Relaxed structures from a DFT study of these cases:
- tricarbonyl(2,3-dimethylbutadiene)ruthenium adsorbed on a full inhibitor layer of acetylacetone (enol) (bound by Hacac → C5H7O2* + ½ H2; 2.7 per nm²) on bare Cu(111)
- the reaction Ru(dmbd)(CO)3 → Ru(dmbd)(CO)2* + CO* (Ru(dmbd)(CO)3 = tricarbonyl(2,3-dimethylbutadiene)ruthenium) at a full inhibitor layer of acetylacetone (enol) (bound by Hacac → C5H7O2* + ½ H2; 2.7 per nm²) on bare Cu(111)
- the reaction [C5H7O2]* + Ru(dmbd)(CO)3 → [C5H7O2]Ru(dmbd)(CO)2* + CO (Ru(dmbd)(CO)3 = tricarbonyl(2,3-dimethylbutadiene)ruthenium) at a full inhibitor layer of acetylacetone (enol) (bound by Hacac → C5H7O2* + ½ H2; 2.7 per nm²) on bare Cu(111)
- tricarbonyl(2,3-dimethylbutadiene)ruthenium adsorbed on a full inhibitor layer of acetylacetone (enol) (bound by Hacac → C5H7O2* + ½ H2; 2.7 per nm²), less one molecule per cell, on bare Cu(111)
- the reaction Ru(dmbd)(CO)3 → Ru(dmbd)(CO)2* + CO* (Ru(dmbd)(CO)3 = tricarbonyl(2,3-dimethylbutadiene)ruthenium) at a full inhibitor layer of acetylacetone (enol) (bound by Hacac → C5H7O2* + ½ H2; 2.7 per nm²), less one molecule per cell, on bare Cu(111)

They can include metastable forms and reference structures, such as a clean host or a free molecule. Learned potentials proposed many of the starting structures, and made any amorphous part.

A slab (C24Cu108H31O9Ru), relaxed in r2SCAN+rVV10 with the first 54 atoms held:
173
Lattice="13.0813 0 0 -6.5407 11.3288 0 0 0 25" pbc="T T F"
Cu 2.907 0 6
Cu 7.267 0 6
Cu 11.628 0 6
Cu 0.727 1.259 6
Cu 5.087 1.259 6
Cu 9.448 1.259 6
Cu -1.454 2.518 6
Cu 2.907 2.518 6
Cu 7.267 2.518 6
Cu 0.727 3.776 6
Cu 5.087 3.776 6
Cu 9.448 3.776 6
Cu -1.454 5.035 6
Cu 2.907 5.035 6
Cu 7.267 5.035 6
Cu -3.634 6.294 6
Cu 0.727 6.294 6
Cu 5.087 6.294 6
Cu -1.454 7.553 6
Cu 2.907 7.553 6
Cu 7.267 7.553 6
Cu -3.634 8.811 6
Cu 0.727 8.811 6
Cu 5.087 8.811 6
Cu -5.814 10.07 6
Cu -1.453 10.07 6
Cu 2.907 10.07 6
Cu 1.454 0 8.056
Cu 5.814 0 8.056
Cu 10.174 0 8.056
Cu -0.727 1.259 8.056
Cu 3.634 1.259 8.056
Cu 7.994 1.259 8.056
Cu 1.454 2.518 8.056
Cu 5.814 2.518 8.056
Cu 10.174 2.518 8.056
Cu -0.727 3.776 8.056
Cu 3.634 3.776 8.056
Cu 7.994 3.776 8.056
Cu -2.907 5.035 8.056
Cu 1.454 5.035 8.056
Cu 5.814 5.035 8.056
Cu -0.727 6.294 8.056
Cu 3.634 6.294 8.056
Cu 7.994 6.294 8.056
Cu -2.907 7.553 8.056
Cu 1.454 7.553 8.056
Cu 5.814 7.553 8.056
Cu -5.087 8.811 8.056
Cu -0.727 8.811 8.056
Cu 3.634 8.811 8.056
Cu -2.907 10.07 8.056
Cu 1.454 10.07 8.056
Cu 5.814 10.07 8.056
Cu 2.172 1.248 10.082
Cu 6.53 1.241 10.077
Cu 10.886 1.243 10.073
Cu -0.012 2.501 10.068
Cu 4.363 2.521 10.114
Cu 8.728 2.522 10.106
Cu -2.181 3.779 10.129
Cu 2.175 3.757 10.072
Cu 6.534 3.775 10.135
Cu -0.021 5.026 10.135
Cu 4.37 5.026 10.125
Cu -2.19 6.266 10.131
Cu 2.154 6.269 10.104
Cu 0.01 7.522 10.105
Cu 4.354 7.534 10.085
Cu 8.699 7.54 10.109
Cu -2.181 8.801 10.068
Cu 2.174 8.804 10.075
Cu 6.538 8.795 10.121
Cu -4.382 10.064 10.096
Cu -0.006 10.054 10.088
Cu 4.351 10.053 10.095
Cu -2.189 11.312 10.081
Cu 2.166 11.316 10.078
Cu 6.535 11.301 10.114
Cu 8.708 5.017 10.156
Cu 6.538 6.282 10.155
Cu 2.92 0.019 12.106
Cu 0.727 1.241 12.131
Cu 5.083 1.224 12.111
Cu 9.441 1.185 12.12
Cu 7.275 2.417 12.094
Cu 11.657 2.427 12.077
Cu 2.89 2.482 12.142
Cu 0.743 3.694 12.076
Cu 2.864 4.989 12.102
Cu 4.972 6.273 12.148
Cu -3.571 6.358 12.143
Cu 2.836 7.546 12.09
Cu -1.441 7.594 12.089
Cu -3.577 8.849 12.079
Cu 0.721 8.809 12.123
Cu 5.02 8.848 12.106
Cu -1.443 10.071 12.131
Cu 2.873 10.051 12.13
Cu 0.722 11.293 12.131
Cu 5.059 11.313 12.131
Cu 5.018 3.708 12.219
Cu 9.444 3.656 12.187
Cu 7.253 4.946 12.197
Cu -1.451 4.998 12.226
Cu 0.739 6.276 12.227
Cu 7.276 7.6 12.17
Cu -5.812 10.106 12.186
O 8.223 6.076 13.683
O 5.622 7.515 13.697
O 10.434 4.201 13.909
O 6.079 4.336 13.897
O -0.225 5.532 13.949
O 7.65 9.384 14.044
H -1.981 10.991 14.53
H 5.889 1.096 14.739
H 0.336 7.959 14.689
H 9.826 1.783 14.807
H 2.111 4.61 14.756
H 3.137 7.709 14.787
C 10.906 3.598 14.937
C 0.019 4.769 14.948
C 5.232 7.952 14.851
C 8.213 6.021 14.969
H 2.526 10.448 15.018
C 6.196 4.57 15.142
C 7 9.684 15.098
H 0.902 0.419 15.241
H 4.007 6.255 15.231
H -2.822 6.46 15.249
H -2.525 9.406 15.228
C -1.772 10.185 15.23
C 3.982 7.334 15.384
H -3.907 7.838 15.411
C 6.571 0.832 15.544
H 4.29 3.678 15.491
C -0.909 3.859 15.471
C 1.388 4.862 15.544
C 5.865 8.981 15.54
C -0.422 9.776 15.494
C 10.03 2.558 15.557
C -0.064 8.331 15.642
C 7.241 5.335 15.692
C -3.784 6.78 15.659
C 0.534 10.82 15.655
H 7.27 1.622 15.795
H 9.069 3.015 15.811
H 1.589 5.894 15.838
H -0.946 7.733 15.87
C -5.577 10.858 15.88
C 1.975 10.557 15.963
C 5.179 3.958 16.056
H -4.517 10.714 16.104
H -0.604 3.282 16.333
H 10.474 2.106 16.442
H 1.53 4.195 16.393
H 3.809 7.566 16.435
H 0.685 8.16 16.416
H 8.954 0.069 16.501
H 5.589 3.046 16.497
H 5.422 9.287 16.48
H 2.128 9.651 16.548
H -3.795 6.652 16.74
H 7.279 5.413 16.771
H -6.129 11.033 16.802
H 4.915 4.627 16.877
Ru -1.115 11.12 17.123
C 3.971 1.021 17.286
O 3.091 1.755 17.364
C -1.825 9.692 18.174
C 6.561 0.448 18.511
O -2.269 8.804 18.749
O 7.273 0.867 19.306

A slab (C15Cu108H21O6), relaxed in r2SCAN+rVV10 with the first 54 atoms held:
150
Lattice="13.0813 0 0 -6.5407 11.3288 0 0 0 25" pbc="T T F"
Cu 2.907 0 6
Cu 7.267 0 6
Cu 11.628 0 6
Cu 0.727 1.259 6
Cu 5.087 1.259 6
Cu 9.448 1.259 6
Cu -1.454 2.518 6
Cu 2.907 2.518 6
Cu 7.267 2.518 6
Cu 0.727 3.776 6
Cu 5.087 3.776 6
Cu 9.448 3.776 6
Cu -1.454 5.035 6
Cu 2.907 5.035 6
Cu 7.267 5.035 6
Cu -3.634 6.294 6
Cu 0.727 6.294 6
Cu 5.087 6.294 6
Cu -1.454 7.553 6
Cu 2.907 7.553 6
Cu 7.267 7.553 6
Cu -3.634 8.811 6
Cu 0.727 8.811 6
Cu 5.087 8.811 6
Cu -5.814 10.07 6
Cu -1.453 10.07 6
Cu 2.907 10.07 6
Cu 1.454 0 8.056
Cu 5.814 0 8.056
Cu 10.174 0 8.056
Cu -0.727 1.259 8.056
Cu 3.634 1.259 8.056
Cu 7.994 1.259 8.056
Cu 1.454 2.518 8.056
Cu 5.814 2.518 8.056
Cu 10.174 2.518 8.056
Cu -0.727 3.776 8.056
Cu 3.634 3.776 8.056
Cu 7.994 3.776 8.056
Cu -2.907 5.035 8.056
Cu 1.454 5.035 8.056
Cu 5.814 5.035 8.056
Cu -0.727 6.294 8.056
Cu 3.634 6.294 8.056
Cu 7.994 6.294 8.056
Cu -2.907 7.553 8.056
Cu 1.454 7.553 8.056
Cu 5.814 7.553 8.056
Cu -5.087 8.811 8.056
Cu -0.727 8.811 8.056
Cu 3.634 8.811 8.056
Cu -2.907 10.07 8.056
Cu 1.454 10.07 8.056
Cu 5.814 10.07 8.056
Cu 13.064 0.007 10.093
Cu 10.883 1.249 10.127
Cu 2.16 1.254 10.097
Cu 6.54 1.251 10.109
Cu -0.006 2.506 10.093
Cu 4.353 2.495 10.076
Cu 2.183 3.767 10.083
Cu 6.532 3.755 10.091
Cu 10.888 3.769 10.134
Cu -0.014 5.026 10.105
Cu 4.356 5.023 10.081
Cu 8.706 5.014 10.095
Cu -2.188 6.28 10.084
Cu 2.183 6.278 10.088
Cu 6.54 6.294 10.124
Cu 0.008 7.537 10.077
Cu 4.346 7.54 10.081
Cu 8.712 7.546 10.141
Cu -2.2 8.805 10.13
Cu 2.177 8.798 10.079
Cu 6.531 8.787 10.096
Cu -4.362 10.044 10.098
Cu -0.025 10.045 10.114
Cu 4.359 10.069 10.103
Cu -2.178 11.298 10.099
Cu 2.181 11.325 10.116
Cu 8.714 2.499 10.152
Cu 2.887 0.013 12.084
Cu 5.047 1.24 12.123
Cu -1.437 2.55 12.113
Cu 2.907 2.513 12.133
Cu 9.453 3.724 12.148
Cu 0.771 3.792 12.108
Cu 5.019 3.76 12.102
Cu 2.905 5.024 12.143
Cu 7.191 5.048 12.101
Cu -3.62 6.281 12.079
Cu 0.767 6.289 12.138
Cu 5.038 6.276 12.128
Cu -1.387 7.526 12.066
Cu 2.903 7.526 12.139
Cu 0.748 8.783 12.123
Cu 5.057 8.772 12.123
Cu 2.889 10.005 12.123
Cu 7.251 10.059 12.062
Cu 0.702 11.284 12.123
Cu 9.437 1.191 12.213
Cu 0.78 1.253 12.159
Cu 7.169 2.437 12.168
Cu -1.359 5.046 12.184
Cu 7.205 7.535 12.213
Cu -3.635 8.806 12.2
Cu -1.435 10.075 12.229
Cu 5.059 11.228 12.151
O -0.728 1.26 13.623
O 7.831 3.763 13.648
O -2.894 5.103 13.709
O 8.333 7.879 13.922
O -2.406 9.325 13.938
O 9.514 1.277 14.205
C -0.653 1.293 14.922
C 7.779 4.028 14.907
H 5.991 8.763 14.948
H 4.382 0.477 14.961
C 9.926 5.27 14.956
C 8.088 8.51 15.007
C -2.878 9.823 15.017
H 1.345 0.608 15.096
H 1.174 2.353 15.073
H 5.683 4.02 15.169
H -2.068 7.05 15.26
C 9.964 1.12 15.364
H 6.447 2.466 15.437
C 0.728 1.433 15.469
C 6.561 3.539 15.618
C 8.773 4.754 15.564
H -1.175 5.589 15.637
H 6.505 7.233 15.636
C 6.735 8.301 15.612
C -4.09 9.411 15.59
C -2.094 10.941 15.635
C -2.156 6.064 15.727
H -1.039 10.664 15.684
C 11.329 1.184 15.751
H 8.076 0.397 16.041
C 8.949 0.896 16.458
H -4.391 9.888 16.514
H 0.75 1.451 16.558
H 8.64 4.945 16.621
H 6.642 8.734 16.606
H -2.461 11.223 16.62
H 6.583 3.741 16.688
H 11.528 1.147 16.814
H -2.422 6.177 16.776
H 8.63 1.866 16.852
H 9.358 0.314 17.284

A slab (C24Cu108H31O9Ru), relaxed in r2SCAN+rVV10 with the first 54 atoms held:
173
Lattice="13.0813 0 0 -6.5407 11.3288 0 0 0 25" pbc="T T F"
Cu 2.907 0 6
Cu 7.267 0 6
Cu 11.628 0 6
Cu 0.727 1.259 6
Cu 5.087 1.259 6
Cu 9.448 1.259 6
Cu -1.454 2.518 6
Cu 2.907 2.518 6
Cu 7.267 2.518 6
Cu 0.727 3.776 6
Cu 5.087 3.776 6
Cu 9.448 3.776 6
Cu -1.454 5.035 6
Cu 2.907 5.035 6
Cu 7.267 5.035 6
Cu -3.634 6.294 6
Cu 0.727 6.294 6
Cu 5.087 6.294 6
Cu -1.454 7.553 6
Cu 2.907 7.553 6
Cu 7.267 7.553 6
Cu -3.634 8.811 6
Cu 0.727 8.811 6
Cu 5.087 8.811 6
Cu -5.814 10.07 6
Cu -1.453 10.07 6
Cu 2.907 10.07 6
Cu 1.454 0 8.056
Cu 5.814 0 8.056
Cu 10.174 0 8.056
Cu -0.727 1.259 8.056
Cu 3.634 1.259 8.056
Cu 7.994 1.259 8.056
Cu 1.454 2.518 8.056
Cu 5.814 2.518 8.056
Cu 10.174 2.518 8.056
Cu -0.727 3.776 8.056
Cu 3.634 3.776 8.056
Cu 7.994 3.776 8.056
Cu -2.907 5.035 8.056
Cu 1.454 5.035 8.056
Cu 5.814 5.035 8.056
Cu -0.727 6.294 8.056
Cu 3.634 6.294 8.056
Cu 7.994 6.294 8.056
Cu -2.907 7.553 8.056
Cu 1.454 7.553 8.056
Cu 5.814 7.553 8.056
Cu -5.087 8.811 8.056
Cu -0.727 8.811 8.056
Cu 3.634 8.811 8.056
Cu -2.907 10.07 8.056
Cu 1.454 10.07 8.056
Cu 5.814 10.07 8.056
Cu 0.011 5.028 10.041
Cu 13.059 0.005 10.122
Cu 2.153 1.245 10.089
Cu 10.89 1.24 10.107
Cu 6.543 1.266 10.101
Cu -0.001 2.509 10.103
Cu 4.353 2.505 10.067
Cu 8.71 2.506 10.122
Cu 2.185 3.783 10.115
Cu 6.545 3.775 10.089
Cu 10.896 3.756 10.119
Cu 4.353 5.044 10.116
Cu 8.716 5.033 10.105
Cu -2.2 6.274 10.095
Cu 2.168 6.262 10.139
Cu 0.011 7.503 10.106
Cu 4.342 7.526 10.097
Cu -2.202 8.808 10.133
Cu 2.177 8.787 10.077
Cu 6.531 8.79 10.088
Cu -4.365 10.041 10.096
Cu -0.028 10.042 10.102
Cu 4.349 10.065 10.099
Cu -2.173 11.303 10.094
Cu 2.167 11.32 10.072
Cu 6.518 6.298 10.159
Cu 8.725 7.541 10.16
Cu 2.909 0.022 12.07
Cu 9.397 1.234 12.118
Cu 5.073 1.254 12.112
Cu 2.924 2.492 12.098
Cu 11.617 2.501 12.128
Cu 5.067 3.744 12.062
Cu 0.753 3.771 12.117
Cu 9.503 3.751 12.133
Cu -1.42 5.016 12.098
Cu 7.224 5.055 12.11
Cu -1.413 7.524 12.073
Cu 0.715 8.786 12.101
Cu 5.052 8.798 12.089
Cu 2.847 10.023 12.072
Cu 7.248 10.079 12.079
Cu 0.693 11.308 12.097
Cu 0.791 1.248 12.191
Cu 7.207 2.464 12.179
Cu 2.911 4.991 12.241
Cu 9.461 6.265 12.172
Cu 2.863 7.551 12.154
Cu 7.239 7.574 12.173
Cu -3.598 8.827 12.215
Cu -1.428 10.082 12.215
Cu 5.075 11.267 12.172
Cu 0.759 6.28 12.318
Cu 5.062 6.31 12.27
C -0.092 4.891 13.543
O 8.038 3.784 13.633
O 10.143 0.368 13.817
O -0.476 1.547 13.79
O -4.858 8.637 13.874
O -2.181 9.507 14.018
O -3.253 6.002 14.095
C 5.366 6.381 14.333
H 2.968 9.366 14.43
C 3.207 4.55 14.533
Ru 3.461 6.42 14.457
H 0.646 8.945 14.616
O -0.231 4.769 14.708
H 4.811 0.784 14.804
H 6.022 9.629 14.785
C 7.931 3.865 14.93
O 6.411 6.351 14.863
C -4.964 9.346 14.937
O 3.145 3.473 14.975
C -2.625 10.216 14.981
C 10.153 0.708 15.056
C -0.595 1.524 15.067
H 6.727 2.11 15.071
C 3.229 8.567 15.115
H 8.06 0.35 15.159
H 5.861 3.624 15.231
H 0.069 7.375 15.181
C 9.624 5.671 15.288
H 1.486 1.335 15.413
C 0.719 8.214 15.427
C 6.785 3.106 15.512
C -3.919 10.086 15.502
C -1.726 11.284 15.526
C 6.76 9.413 15.566
H -0.7 10.918 15.59
C 11.274 1.23 15.699
C 8.749 4.643 15.723
C 2.146 7.819 15.66
H 4.116 8.766 15.705
C 8.906 0.431 15.843
H 0.823 2.905 15.811
C 0.626 1.833 15.866
H -2.535 7.468 15.965
H 6.51 8.434 15.98
C -2.717 6.459 16.336
H 0.321 8.685 16.336
H 6.698 10.168 16.348
C 2.495 6.678 16.441
H -4.161 10.682 16.371
H 2.468 10.801 16.361
H 4.482 0.339 16.49
H -1.75 5.978 16.508
H 8.72 1.205 16.588
H 6.829 3.041 16.599
H 0.518 5.81 16.612
C 3.892 6.414 16.586
H 11.219 1.363 16.773
H 8.592 4.569 16.792
H 4.591 7.217 16.792
H 0.522 1.541 16.911
H 4.166 5.465 17.038
C 1.481 5.805 17.112
H 1.837 4.775 17.171
H -3.253 6.493 17.284
H 1.339 6.16 18.138

A slab (C24Cu108H31O9Ru), relaxed in r2SCAN+rVV10 with the first 54 atoms held:
173
Lattice="13.0813 0 0 -6.5407 11.3288 0 0 0 25" pbc="T T F"
Cu 2.907 0 6
Cu 7.267 0 6
Cu 11.628 0 6
Cu 0.727 1.259 6
Cu 5.087 1.259 6
Cu 9.448 1.259 6
Cu -1.454 2.518 6
Cu 2.907 2.518 6
Cu 7.267 2.518 6
Cu 0.727 3.776 6
Cu 5.087 3.776 6
Cu 9.448 3.776 6
Cu -1.454 5.035 6
Cu 2.907 5.035 6
Cu 7.267 5.035 6
Cu -3.634 6.294 6
Cu 0.727 6.294 6
Cu 5.087 6.294 6
Cu -1.454 7.553 6
Cu 2.907 7.553 6
Cu 7.267 7.553 6
Cu -3.634 8.811 6
Cu 0.727 8.811 6
Cu 5.087 8.811 6
Cu -5.814 10.07 6
Cu -1.453 10.07 6
Cu 2.907 10.07 6
Cu 1.454 0 8.056
Cu 5.814 0 8.056
Cu 10.174 0 8.056
Cu -0.727 1.259 8.056
Cu 3.634 1.259 8.056
Cu 7.994 1.259 8.056
Cu 1.454 2.518 8.056
Cu 5.814 2.518 8.056
Cu 10.174 2.518 8.056
Cu -0.727 3.776 8.056
Cu 3.634 3.776 8.056
Cu 7.994 3.776 8.056
Cu -2.907 5.035 8.056
Cu 1.454 5.035 8.056
Cu 5.814 5.035 8.056
Cu -0.727 6.294 8.056
Cu 3.634 6.294 8.056
Cu 7.994 6.294 8.056
Cu -2.907 7.553 8.056
Cu 1.454 7.553 8.056
Cu 5.814 7.553 8.056
Cu -5.087 8.811 8.056
Cu -0.727 8.811 8.056
Cu 3.634 8.811 8.056
Cu -2.907 10.07 8.056
Cu 1.454 10.07 8.056
Cu 5.814 10.07 8.056
Cu 8.727 0.006 10.096
Cu 2.157 1.234 10.111
Cu 6.542 1.258 10.097
Cu 10.901 1.259 10.145
Cu -0.007 2.501 10.104
Cu 4.339 2.508 10.063
Cu 8.718 2.49 10.133
Cu 2.161 3.786 10.126
Cu 6.543 3.764 10.087
Cu 10.89 3.761 10.104
Cu 0.009 5.036 10.063
Cu 4.339 5.035 10.115
Cu 8.712 5.03 10.106
Cu -2.203 6.272 10.107
Cu 2.188 6.276 10.111
Cu 6.504 6.273 10.118
Cu 0.008 7.53 10.08
Cu 4.352 7.529 10.096
Cu 8.731 7.531 10.124
Cu -2.193 8.813 10.094
Cu 2.179 8.789 10.075
Cu 6.533 8.807 10.111
Cu -4.384 10.052 10.124
Cu -0.018 10.058 10.092
Cu 4.358 10.065 10.099
Cu -2.195 11.308 10.084
Cu 6.54 11.305 10.139
Cu 2.9 0.036 12.124
Cu 5.076 1.263 12.085
Cu 2.898 2.498 12.102
Cu 5.047 3.743 12.059
Cu 9.487 3.766 12.114
Cu -1.423 5.067 12.115
Cu 7.207 5.051 12.1
Cu -1.405 7.54 12.07
Cu 7.259 7.522 12.082
Cu 2.867 7.559 12.147
Cu -3.633 8.738 12.129
Cu 0.725 8.815 12.1
Cu 5.048 8.776 12.112
Cu 2.876 10.032 12.078
Cu -1.4 10.07 12.146
Cu 5.048 11.233 12.139
Cu 0.713 11.311 12.104
Cu 9.447 1.207 12.219
Cu 0.765 1.252 12.164
Cu 7.204 2.461 12.154
Cu -1.462 2.568 12.186
Cu 0.722 3.792 12.176
Cu 2.87 4.995 12.246
Cu 0.761 6.317 12.16
Cu 5.064 6.303 12.246
Cu 9.454 6.272 12.217
Cu 7.278 10.006 12.229
O 8.003 3.775 13.583
C -0.696 4.016 13.566
O -2.91 10.026 13.623
O 12.376 1.04 13.66
O 9.476 0.999 14.219
O -3.391 6.079 14.185
O 7.363 9.531 14.221
C 3.175 4.521 14.414
Ru 3.508 6.394 14.415
C 5.409 6.388 14.35
H 0.825 9.041 14.534
H 3.17 9.361 14.545
O -0.8 3.986 14.738
O 6.47 6.398 14.845
O 3.064 3.459 14.892
C 7.93 3.756 14.888
H 0.125 7.473 14.947
C -2.881 10.216 14.908
H -0.773 10.555 14.949
H 1.455 0.835 14.974
C 12.412 1.015 14.957
H 6.966 1.87 15.02
H 4.769 0.658 15.126
H 5.89 3.26 15.075
C 3.333 8.507 15.197
C 9.587 5.585 15.332
C 0.796 8.259 15.299
C 9.944 0.714 15.351
C 6.855 2.878 15.431
C -5.236 9.499 15.382
C -1.679 10.935 15.426
H 0.833 2.371 15.546
C 0.662 1.291 15.569
C 2.179 7.775 15.598
C 11.301 0.778 15.747
C 8.746 4.502 15.707
C -3.91 9.848 15.75
H 4.184 8.612 15.857
H 0.467 5.629 16.028
H -1.853 6.766 16.009
H 1.521 11.224 15.953
H 0.36 8.695 16.208
C 2.402 6.561 16.315
C 8.95 0.32 16.419
C -2.725 6.27 16.433
H 6.705 8.055 16.438
H 5.96 9.653 16.355
H 6.843 2.846 16.52
C 6.905 9.128 16.499
H -1.595 10.886 16.511
H 0.725 0.952 16.603
C 3.767 6.226 16.574
H 11.486 0.667 16.809
H 8.655 4.32 16.771
C 1.274 5.679 16.756
H -3.722 9.956 16.811
H 1.629 4.665 16.94
H -3.361 7.041 16.878
H 4.473 6.984 16.894
H 8.649 1.209 16.98
H 3.963 5.237 16.973
H 2.836 10.933 17.123
H -2.423 5.574 17.216
H 7.313 9.357 17.483
H 0.857 6.06 17.696

A slab (C15Cu108H21O6), relaxed in r2SCAN+rVV10 with the first 54 atoms held:
150
Lattice="13.0813 0 0 -6.5407 11.3288 0 0 0 25" pbc="T T F"
Cu 2.907 0 6
Cu 7.267 0 6
Cu 11.628 0 6
Cu 0.727 1.259 6
Cu 5.087 1.259 6
Cu 9.448 1.259 6
Cu -1.454 2.518 6
Cu 2.907 2.518 6
Cu 7.267 2.518 6
Cu 0.727 3.776 6
Cu 5.087 3.776 6
Cu 9.448 3.776 6
Cu -1.454 5.035 6
Cu 2.907 5.035 6
Cu 7.267 5.035 6
Cu -3.634 6.294 6
Cu 0.727 6.294 6
Cu 5.087 6.294 6
Cu -1.454 7.553 6
Cu 2.907 7.553 6
Cu 7.267 7.553 6
Cu -3.634 8.811 6
Cu 0.727 8.811 6
Cu 5.087 8.811 6
Cu -5.814 10.07 6
Cu -1.453 10.07 6
Cu 2.907 10.07 6
Cu 1.454 0 8.056
Cu 5.814 0 8.056
Cu 10.174 0 8.056
Cu -0.727 1.259 8.056
Cu 3.634 1.259 8.056
Cu 7.994 1.259 8.056
Cu 1.454 2.518 8.056
Cu 5.814 2.518 8.056
Cu 10.174 2.518 8.056
Cu -0.727 3.776 8.056
Cu 3.634 3.776 8.056
Cu 7.994 3.776 8.056
Cu -2.907 5.035 8.056
Cu 1.454 5.035 8.056
Cu 5.814 5.035 8.056
Cu -0.727 6.294 8.056
Cu 3.634 6.294 8.056
Cu 7.994 6.294 8.056
Cu -2.907 7.553 8.056
Cu 1.454 7.553 8.056
Cu 5.814 7.553 8.056
Cu -5.087 8.811 8.056
Cu -0.727 8.811 8.056
Cu 3.634 8.811 8.056
Cu -2.907 10.07 8.056
Cu 1.454 10.07 8.056
Cu 5.814 10.07 8.056
Cu 2.17 1.246 10.122
Cu 10.889 1.249 10.119
Cu 6.543 1.251 10.106
Cu -0.003 2.507 10.085
Cu 4.359 2.501 10.076
Cu 8.72 2.497 10.149
Cu 2.181 3.769 10.08
Cu 6.539 3.759 10.1
Cu 10.889 3.77 10.133
Cu -0.021 5.028 10.11
Cu 4.351 5.023 10.086
Cu 8.708 5.011 10.102
Cu -2.193 6.272 10.097
Cu 2.178 6.281 10.091
Cu 6.529 6.272 10.092
Cu 0.002 7.537 10.078
Cu 4.351 7.54 10.079
Cu 8.716 7.548 10.108
Cu -2.19 8.811 10.099
Cu 2.173 8.796 10.08
Cu 6.535 8.816 10.102
Cu -0.021 10.05 10.111
Cu -4.379 10.065 10.119
Cu 4.358 10.068 10.106
Cu -2.191 11.3 10.103
Cu 2.183 11.325 10.112
Cu 6.537 11.318 10.135
Cu 2.898 0.038 12.142
Cu 0.785 1.286 12.144
Cu 5.066 1.253 12.11
Cu -1.433 2.544 12.098
Cu 2.918 2.532 12.132
Cu 9.454 3.736 12.142
Cu 0.772 3.806 12.107
Cu 5.03 3.771 12.106
Cu 2.906 5.033 12.145
Cu 7.201 5.069 12.133
Cu 0.755 6.296 12.141
Cu 5.052 6.279 12.133
Cu 9.427 6.312 12.114
Cu -1.412 7.532 12.076
Cu 2.898 7.524 12.14
Cu 7.232 7.512 12.107
Cu -3.645 8.752 12.123
Cu 0.738 8.779 12.134
Cu 5.049 8.754 12.119
Cu 2.883 9.998 12.121
Cu 5.042 11.232 12.144
Cu 0.706 11.283 12.124
Cu 9.435 1.187 12.204
Cu 7.182 2.443 12.16
Cu -1.373 5.054 12.197
Cu 7.251 10.006 12.184
Cu -1.411 10.05 12.193
O -0.691 1.241 13.6
O 7.851 3.736 13.649
O -2.881 9.925 13.715
O -2.758 4.861 13.761
O 9.561 1.21 14.193
O -5.678 9.976 14.157
C -0.613 1.284 14.899
C 7.874 3.837 14.934
H -0.938 8.587 14.879
C -2.882 9.438 14.918
C 10.158 4.801 15.029
H 1.458 0.837 15.057
H 1.071 2.548 15.076
C 7.717 9.256 15.144
H 6.194 7.801 15.208
C 10.019 0.968 15.335
H 5.79 3.922 15.276
C 0.745 1.569 15.448
H 6.469 2.309 15.353
H -1.397 6.191 15.52
C -1.53 9.248 15.525
H -1.006 10.209 15.53
C 6.652 3.35 15.638
C 8.966 4.362 15.625
C -4.035 9.064 15.595
C 11.379 1.083 15.725
H -0.936 4.506 15.681
C -1.753 5.214 15.86
C 6.589 8.582 15.87
H 1.716 11.273 15.939
H 5.777 9.296 16.028
C 9.016 0.583 16.393
H 0.765 1.566 16.537
H -3.903 8.563 16.545
H -1.572 8.843 16.535
H 6.722 3.436 16.721
H 8.91 4.384 16.705
H 11.583 1.016 16.787
H 8.516 1.485 16.757
H 6.892 8.129 16.813
H -1.978 5.243 16.925
H 9.475 0.077 17.241
